Relaxed structures: P-3m1 Sc2C(01-11) on Pnma NiSi(011)

3 cells of Sc2C(01-11) on 2 of NiSi(011), with [10-1-1] along [11-1]; the film is strained by +2.5% and +2.4% in the plane and −1.2% along its normal. The learned potential PET-MAD placed the film on the substrate, for up to three pairs of terminations. DFT then relaxed up to 6 Å on each side of the interface, with the rest of the substrate held and the rest of the film rigid, and the same atoms of each slab alone.

The interface (15 C, 40 Ni, 30 Sc and 40 Si atoms), relaxed in r2SCAN+rVV10:
125
Lattice="5.109 6.486 0 -5.109 6.486 0 0 0 38.4" pbc="T T F"
Si 0.875 1.439 6.782
Si -3.428 4.678 6.774
Si 1.681 4.678 6.774
Si 0.875 7.925 6.782
Ni -0.001 3.39 7.504
Ni -2.555 6.631 7.505
Ni 2.554 6.631 7.505
Ni -0.001 9.876 7.504
Ni 0.07 5.998 7.745
Ni 0.07 12.484 7.745
Ni -2.623 9.242 7.751
Ni 2.486 9.242 7.751
Si -0.932 1.446 8.427
Si -1.622 4.692 8.424
Si 3.487 4.692 8.424
Si -0.932 7.932 8.427
Si 0.937 2.918 9.489
Si -3.492 6.159 9.489
Si 1.617 6.159 9.489
Si 0.937 9.404 9.489
Ni -0.052 4.851 10.223
Ni -2.502 8.094 10.223
Ni 2.607 8.094 10.223
Ni -0.052 11.337 10.223
Ni 0.027 1.036 10.549
Ni 0.027 7.522 10.549
Ni -2.58 4.28 10.553
Ni 2.529 4.28 10.553
Si -0.921 2.966 11.334
Si -1.632 6.21 11.332
Si 3.477 6.21 11.332
Si -0.921 9.451 11.334
Si 0.914 4.574 12.275
Si -3.469 7.817 12.275
Si 1.64 7.817 12.275
Si 0.914 11.06 12.275
Ni -2.513 3.276 13.052
Ni -0.041 6.519 13.052
Ni 5.068 6.519 13.052
Ni -2.513 9.762 13.052
Ni 0.041 2.69 13.402
Ni -2.596 5.933 13.402
Ni 2.513 5.933 13.402
Ni 0.041 9.176 13.402
Si -0.914 4.635 14.178
Si -1.64 7.878 14.178
Si 3.469 7.878 14.178
Si -0.914 11.121 14.178
Si 1.595 3.017 15.101
Si -4.175 6.232 15.127
Si 0.905 6.277 15.118
Si 1.677 9.498 15.15
Ni -0.067 1.692 15.885
Ni 2.57 4.966 15.855
Ni -2.519 4.931 16.02
Ni 0.012 8.215 15.992
Ni -2.608 7.614 16.238
Ni 0.083 10.844 16.238
Ni 0.027 4.356 16.275
Ni 2.517 7.587 16.261
Si -1.647 9.588 16.83
Si -0.898 6.318 16.957
Si 4.162 6.26 16.986
Si -1.611 3.002 17.11
Si 0.88 1.289 17.909
Si 1.672 4.627 17.998
Si -3.457 4.407 18.14
Si 0.993 7.77 18.143
Ni -2.553 6.431 18.596
Ni -0.132 9.651 18.605
Ni -0.012 3.298 18.81
Ni 2.726 6.497 18.834
Ni -2.626 9.094 18.757
Ni 0.027 5.858 18.95
Ni 0.046 12.289 18.982
Ni 2.651 9.033 19.268
Si 3.46 4.518 19.77
Si -1.147 7.759 19.752
Si -0.465 1.355 19.861
Si -1.652 4.728 19.89
Sc 0.376 9.528 21.237
Sc 1.87 2.924 21.295
C 0.187 1.413 21.621
Sc -3.187 6.369 21.63
C -1.356 7.945 21.596
Sc 0.328 6.377 21.696
C 1.94 8.033 21.675
Sc -1.488 2.973 21.797
Sc 3.582 6.33 21.811
Sc 0.293 1.462 23.84
Sc -1.43 7.985 23.761
Sc 1.914 7.98 23.879
C 0.251 6.444 24.031
C -3.139 6.454 23.988
C 3.651 6.419 24.051
Sc -1.445 4.949 24.293
Sc 1.937 4.883 24.288
Sc 0.269 11.388 24.279
Sc -3.148 6.603 26.261
Sc 0.258 6.603 26.261
Sc 3.664 6.603 26.261
C -1.445 5.064 26.532
C 1.961 5.064 26.532
C 0.258 11.55 26.532
Sc 0.258 3.53 26.806
Sc -1.445 10.016 26.806
Sc 1.961 10.016 26.806
Sc -1.447 5.208 28.809
Sc 1.959 5.208 28.809
Sc 0.256 11.694 28.809
C 0.255 3.677 29.043
C -1.448 10.163 29.043
C 1.958 10.163 29.043
Sc -1.444 2.114 29.216
Sc -3.147 8.6 29.216
Sc 0.259 8.6 29.216
Sc 0.255 3.697 31.277
Sc -1.448 10.183 31.277
Sc 1.958 10.183 31.277
C -1.45 2.149 31.436
C -3.153 8.635 31.436
C 0.253 8.635 31.436
Sc 0.256 0.748 31.645
Sc -1.447 7.234 31.645
Sc 1.959 7.234 31.645

The strained slab of P-3m1 Sc2C(01-11) alone (15 C and 30 Sc atoms), relaxed in r2SCAN+rVV10:
45
Lattice="5.109 6.486 0 -5.109 6.486 0 0 0 24" pbc="T T F"
Sc -1.432 2.848 6.928
Sc 1.974 2.848 6.928
Sc 0.271 9.334 6.929
C 0.27 1.436 7.123
C -1.433 7.921 7.123
C 1.973 7.921 7.123
Sc -3.135 6.35 7.265
Sc 0.271 6.35 7.265
Sc 3.677 6.35 7.265
Sc 0.272 1.47 9.333
Sc -1.432 7.956 9.333
Sc 1.975 7.956 9.333
C -3.135 6.416 9.496
C 0.271 6.416 9.496
C 3.677 6.416 9.496
Sc -1.432 4.861 9.73
Sc 1.974 4.861 9.729
Sc 0.271 11.347 9.729
Sc -3.135 6.541 11.729
Sc 0.271 6.541 11.729
Sc 3.677 6.541 11.729
C -1.432 5.003 12.001
C 1.974 5.003 12.001
C 0.271 11.489 12.001
Sc 0.271 3.468 12.275
Sc -1.432 9.954 12.275
Sc 1.974 9.954 12.275
Sc -1.434 5.146 14.277
Sc 1.972 5.146 14.277
Sc 0.269 11.632 14.277
C 0.268 3.616 14.512
C -1.435 10.102 14.512
C 1.971 10.102 14.512
Sc -1.431 2.053 14.684
Sc -3.134 8.539 14.684
Sc 0.272 8.539 14.684
Sc 0.268 3.635 16.745
Sc -1.435 10.121 16.745
Sc 1.971 10.121 16.745
C -1.437 2.087 16.905
C -3.14 8.573 16.905
C 0.266 8.573 16.905
Sc 0.269 0.686 17.113
Sc -1.434 7.172 17.113
Sc 1.972 7.172 17.113
